Relaxed crystal structures

AuGe6P6 (C2/m), relaxed in r2SCAN:
{"group": "C2/m", "cell": {"a": 21.814, "b": 3.619, "c": 7.756, "beta": 109.38}, "sites": [["Au", "2c", 0, 0, 0.5], ["Ge", "4i", 0.0596, 0, 0.0438], ["Ge", "4i", 0.7033, 0, 0.1774], ["Ge", "4i", 0.6618, 0, 0.8386], ["P", "4i", 0.6046, 0, 0.2386], ["P", "4i", 0.0881, 0, 0.769], ["P", "4i", 0.2673, 0, 0.3307]]}

Ni6Ge6P (Pmn21), relaxed in r2SCAN:
{"group": "Pmn2_1", "cell": {"a": 3.532, "b": 17.51, "c": 5.872}, "sites": [["Ni", "2a", 0, 0.6337, 0.2027], ["Ni", "2a", 0, 0.7796, 0.2921], ["Ni", "2a", 0, 0.9267, 0.19], ["Ni", "2a", 0, 0.0762, 0.2962], ["Ni", "2a", 0, 0.2254, 0.1918], ["Ni", "2a", 0, 0.3746, 0.2846], ["Ge", "2a", 0, 0.6868, 0.5807], ["Ge", "2a", 0, 0.835, 0.903], ["Ge", "2a", 0, 0.9832, 0.5813], ["Ge", "2a", 0, 0.1314, 0.9058], ["Ge", "2a", 0, 0.2785, 0.5772], ["Ge", "2a", 0, 0.4277, 0.9022], ["P", "2a", 0, 0.5626, 0.9011]]}
